Relaxed structures: I4/mmm In(101) on P6/mmm YGa2(0001)

13 cells of In(101) on 9 of YGa2(0001), with [35-3] along [11-20]; the film is strained by +4.8% and +4.1% in the plane and −7.6% along its normal. The learned potential PET-MAD placed the film on the substrate, for up to three pairs of terminations. DFT then relaxed up to 6 Å on each side of the interface, with the rest of the substrate held and the rest of the film rigid, and the same atoms of each slab alone.

The interface (Ga54In65Y27), relaxed in r2SCAN+rVV10:
146
Lattice="12.4914 0 0 -6.2457 10.8179 0 0 0 35.84" pbc="T T F"
Ga 2.077 1.198 6.81
Ga 6.241 1.198 6.81
Ga 10.405 1.198 6.81
Ga -0.004 2.399 6.816
Ga 4.16 2.399 6.816
Ga 8.324 2.399 6.816
Ga -0.005 4.804 6.81
Ga 4.159 4.804 6.81
Ga 8.323 4.804 6.81
Ga -2.086 6.005 6.816
Ga 2.078 6.005 6.816
Ga 6.242 6.005 6.816
Ga -2.087 8.41 6.81
Ga 2.077 8.41 6.81
Ga 6.241 8.41 6.81
Ga -4.168 9.611 6.816
Ga -0.004 9.611 6.816
Ga 4.16 9.611 6.816
Y 2.082 3.603 8.629
Y 6.245 3.603 8.629
Y 10.409 3.603 8.629
Y 0 7.209 8.629
Y 4.163 7.209 8.629
Y 8.327 7.209 8.629
Y -2.082 10.815 8.629
Y 2.082 10.815 8.629
Y 6.245 10.815 8.629
Ga 2.081 1.201 10.665
Ga 6.245 1.201 10.665
Ga 10.408 1.201 10.665
Ga -0.001 2.402 10.68
Ga 4.163 2.402 10.68
Ga 8.327 2.402 10.68
Ga -0.001 4.807 10.665
Ga 4.163 4.807 10.665
Ga 8.326 4.807 10.665
Ga -2.083 6.008 10.68
Ga 2.081 6.008 10.68
Ga 6.245 6.008 10.68
Ga -2.083 8.413 10.665
Ga 2.081 8.413 10.665
Ga 6.244 8.413 10.665
Ga -4.165 9.614 10.68
Ga -0.001 9.614 10.68
Ga 4.163 9.614 10.68
Y 8.34 0.007 12.686
Y 12.478 0.004 12.682
Y 2.061 3.595 12.663
Y 6.263 3.59 12.666
Y 10.408 3.586 12.686
Y 0.003 7.209 12.664
Y 4.164 7.23 12.666
Y 8.326 7.209 12.665
Y -2.082 10.816 12.662
Ga 10.406 1.199 14.649
Ga 4.161 4.804 14.569
Ga 2.065 1.206 14.654
Ga 6.255 1.199 14.676
Ga -0.009 4.796 14.665
Ga 8.326 4.791 14.665
Ga -2.084 8.412 14.68
Ga 2.096 8.419 14.673
Ga 6.236 8.421 14.673
Ga 4.159 2.406 14.813
Ga -2.088 6.016 14.766
Ga 2.08 6.005 14.804
Ga 6.239 6.006 14.818
Ga -4.16 9.612 14.759
Ga -0.007 9.608 14.751
Ga 8.346 2.383 14.941
Ga 4.169 9.644 14.948
Ga -0.032 2.394 14.953
Y 4.162 0.013 16.673
Y 2.098 3.625 16.652
Y 6.21 3.618 16.657
Y 0.01 7.194 16.676
Y 4.169 7.169 16.654
Y 8.314 7.201 16.684
Y -2.119 3.792 16.806
Y 1.931 10.694 16.805
Y -6.065 10.754 16.797
In 2.46 1.586 19.015
In 8.8 2.041 19.046
In -0.504 2.187 19.014
In 4.129 4.76 19.03
In 7.788 4.942 19.015
In -2.086 6.478 19.044
In 6.156 7.652 19.042
In 2.225 7.861 19.011
In -0.447 9.332 19.039
In 4.248 10.149 19.014
In 5.619 1.641 19.054
In 0.691 5.106 19.064
In -3.721 9.367 19.055
In 1.203 0.237 21.433
In 9.603 4.332 21.402
In 1.75 9.566 21.435
In 3.751 2.746 21.5
In 6.105 5.284 21.486
In 2.745 6.116 21.467
In -0.534 7.031 21.498
In -3.966 7.634 21.48
In -1.702 10.284 21.522
In 10.438 1.11 21.578
In 7.095 1.868 21.608
In 0.357 3.598 21.589
In 5.147 8.653 21.604
In 3.238 0.812 23.947
In -0.125 1.645 23.947
In 9.004 2.477 23.947
In 5.641 3.309 23.947
In 2.278 4.141 23.947
In -1.086 4.973 23.947
In 8.043 5.805 23.947
In 4.68 6.637 23.947
In 1.317 7.47 23.947
In -2.046 8.302 23.947
In 7.082 9.134 23.947
In 3.719 9.966 23.947
In 0.356 10.798 23.947
In 8.539 0.516 26.412
In 5.176 1.348 26.412
In 1.813 2.18 26.412
In -1.55 3.013 26.412
In 7.579 3.845 26.412
In 4.215 4.677 26.412
In 0.852 5.509 26.412
In -2.511 6.341 26.412
In 6.618 7.173 26.412
In 3.255 8.005 26.412
In -0.109 8.838 26.412
In -3.472 9.67 26.412
In 5.657 10.502 26.412
In 1.344 0.235 29.004
In 10.472 1.067 29.004
In 7.109 1.899 29.004
In 3.746 2.732 29.004
In 0.383 3.564 29.004
In 9.511 4.396 29.004
In 6.148 5.228 29.004
In 2.785 6.06 29.004
In -0.578 6.892 29.004
In -3.941 7.724 29.004
In 5.187 8.557 29.004
In 1.824 9.389 29.004
In -1.539 10.221 29.004

The strained slab of I4/mmm In(101) alone (In65), relaxed in r2SCAN+rVV10:
65
Lattice="12.4914 0 0 -6.2457 10.8179 0 0 0 24" pbc="T T F"
In 8.51 0.54 6.944
In 5.147 1.372 6.944
In 1.784 2.204 6.944
In -1.579 3.037 6.944
In 7.549 3.869 6.944
In 4.186 4.701 6.944
In 0.823 5.533 6.944
In -2.54 6.365 6.944
In 6.588 7.197 6.944
In 3.225 8.03 6.944
In -0.138 8.862 6.944
In -3.501 9.694 6.944
In 5.627 10.526 6.944
In 1.31 0.252 9.535
In 10.438 1.084 9.535
In 7.075 1.916 9.535
In 3.712 2.748 9.535
In 0.349 3.581 9.535
In 9.477 4.413 9.535
In 6.114 5.245 9.535
In 2.751 6.077 9.535
In -0.612 6.909 9.535
In -3.975 7.741 9.535
In 5.153 8.573 9.535
In 1.79 9.406 9.535
In -1.573 10.238 9.535
In 3.244 0.797 11.999
In -0.119 1.629 11.999
In 9.009 2.461 11.999
In 5.646 3.293 11.999
In 2.283 4.125 11.999
In -1.08 4.957 11.999
In 8.049 5.79 11.999
In 4.686 6.622 11.999
In 1.322 7.454 11.999
In -2.041 8.286 11.999
In 7.088 9.118 11.999
In 3.725 9.95 11.999
In 0.362 10.782 11.999
In 8.545 0.5 14.465
In 5.182 1.333 14.465
In 1.819 2.165 14.465
In -1.544 2.997 14.465
In 7.584 3.829 14.465
In 4.221 4.661 14.465
In 0.858 5.493 14.465
In -2.505 6.325 14.465
In 6.623 7.158 14.465
In 3.26 7.99 14.465
In -0.103 8.822 14.465
In -3.466 9.654 14.465
In 5.662 10.486 14.465
In 1.35 0.219 17.056
In 10.478 1.052 17.056
In 7.115 1.884 17.056
In 3.752 2.716 17.056
In 0.389 3.548 17.056
In 9.517 4.38 17.056
In 6.154 5.212 17.056
In 2.791 6.045 17.056
In -0.572 6.877 17.056
In -3.935 7.709 17.056
In 5.193 8.541 17.056
In 1.83 9.373 17.056
In -1.533 10.205 17.056

The interface (Ga54In65Y27), relaxed in r2SCAN+rVV10:
146
Lattice="12.4914 0 0 -6.2457 10.8179 0 0 0 35.84" pbc="T T F"
Y 2.074 3.603 6.664
Y 6.237 3.603 6.664
Y 10.401 3.603 6.664
Y -0.008 7.209 6.664
Y 4.155 7.209 6.664
Y 8.319 7.209 6.664
Y -2.09 10.814 6.664
Y 2.074 10.814 6.664
Y 6.237 10.814 6.664
Ga 2.079 1.2 8.559
Ga 6.243 1.2 8.559
Ga 10.407 1.2 8.559
Ga -0.002 2.401 8.566
Ga 4.162 2.401 8.566
Ga 8.325 2.401 8.566
Ga -0.003 4.806 8.559
Ga 4.161 4.806 8.559
Ga 8.325 4.806 8.559
Ga -2.084 6.006 8.566
Ga 2.08 6.006 8.566
Ga 6.243 6.006 8.566
Ga -2.085 8.412 8.559
Ga 2.079 8.412 8.559
Ga 6.243 8.412 8.559
Ga -4.166 9.612 8.566
Ga -0.002 9.612 8.566
Ga 4.162 9.612 8.566
Y 2.081 3.603 10.617
Y 6.245 3.603 10.617
Y 10.409 3.603 10.617
Y -0.001 7.209 10.617
Y 4.163 7.209 10.617
Y 8.327 7.209 10.617
Y -2.083 10.815 10.617
Y 2.081 10.815 10.617
Y 6.245 10.815 10.617
Ga 6.238 8.417 12.536
Ga 2.083 1.204 12.565
Ga 6.243 1.204 12.588
Ga 10.404 1.201 12.576
Ga -0.002 4.801 12.57
Ga 4.158 4.811 12.578
Ga 8.323 4.806 12.563
Ga -2.082 8.409 12.553
Ga 2.075 8.413 12.568
Ga 0.002 2.399 12.671
Ga 4.163 2.408 12.665
Ga 8.326 2.405 12.667
Ga -2.08 6.003 12.708
Ga 2.078 6.008 12.672
Ga 6.24 6.014 12.682
Ga -4.164 9.615 12.702
Ga -0.002 9.614 12.682
Ga 4.158 9.613 12.699
Y 8.315 7.199 14.639
Y 4.183 0.012 14.66
Y 8.307 0.019 14.674
Y 12.476 0.018 14.653
Y 2.072 3.613 14.673
Y 6.257 3.615 14.664
Y 10.411 3.568 14.667
Y 0.011 7.204 14.678
Y 4.137 7.215 14.672
Ga 4.156 2.398 16.427
Ga -2.092 6.019 16.392
Ga -4.177 9.61 16.36
Ga 4.167 9.623 16.431
Ga -0.012 2.39 16.508
Ga 8.319 2.409 16.464
Ga 6.263 6.012 16.462
Ga -0.014 9.628 16.48
Ga -0.02 4.803 16.633
Ga 4.175 4.803 16.595
Ga 2.081 6.016 16.575
Ga -2.095 8.418 16.621
Ga 6.24 8.416 16.644
Ga 2.077 1.185 16.669
Ga 8.345 4.805 16.706
Ga 2.078 8.441 16.662
Ga 6.245 1.217 16.784
Ga 10.388 1.196 16.774
In 1.964 3.728 18.792
In 4.366 6.428 19.038
In 5.274 3.05 19.095
In 0.83 7.246 19.1
In 2.853 0.363 19.241
In -0.433 1.212 19.207
In 8.704 2.204 19.203
In -1.45 4.819 19.173
In 3.332 9.57 19.184
In 7.611 5.597 19.27
In -2.544 7.971 19.291
In 6.75 8.836 19.313
In -0.259 10.488 19.25
In 8.074 0.27 21.555
In 1.422 2.036 21.608
In 10.559 2.761 21.6
In 7.176 3.604 21.615
In 3.727 4.5 21.588
In 0.487 5.215 21.625
In 4.752 1.27 21.669
In -2.898 6.04 21.703
In 6.143 6.899 21.704
In 2.751 7.709 21.654
In -0.522 8.601 21.699
In 5.135 10.221 21.675
In -3.896 9.46 21.757
In 10.04 0.804 24.13
In 6.677 1.636 24.13
In 3.314 2.469 24.13
In -0.049 3.301 24.13
In 9.079 4.133 24.13
In 5.716 4.965 24.13
In 2.353 5.797 24.13
In -1.01 6.629 24.13
In 8.118 7.461 24.13
In 4.755 8.294 24.13
In 1.392 9.126 24.13
In -1.971 9.958 24.13
In -5.334 10.79 24.13
In 2.849 0.508 26.596
In -0.514 1.34 26.596
In 8.615 2.172 26.596
In 5.252 3.005 26.596
In 1.888 3.837 26.596
In -1.475 4.669 26.596
In 7.654 5.501 26.596
In 4.291 6.333 26.596
In 0.928 7.165 26.596
In -2.436 7.997 26.596
In 6.693 8.829 26.596
In 3.33 9.662 26.596
In -0.033 10.494 26.596
In 8.145 0.227 29.187
In 4.782 1.059 29.187
In 1.419 1.891 29.187
In 10.547 2.724 29.187
In 7.184 3.556 29.187
In 3.821 4.388 29.187
In 0.458 5.22 29.187
In -2.905 6.052 29.187
In 6.223 6.884 29.187
In 2.86 7.716 29.187
In -0.503 8.549 29.187
In -3.866 9.381 29.187
In 5.263 10.213 29.187
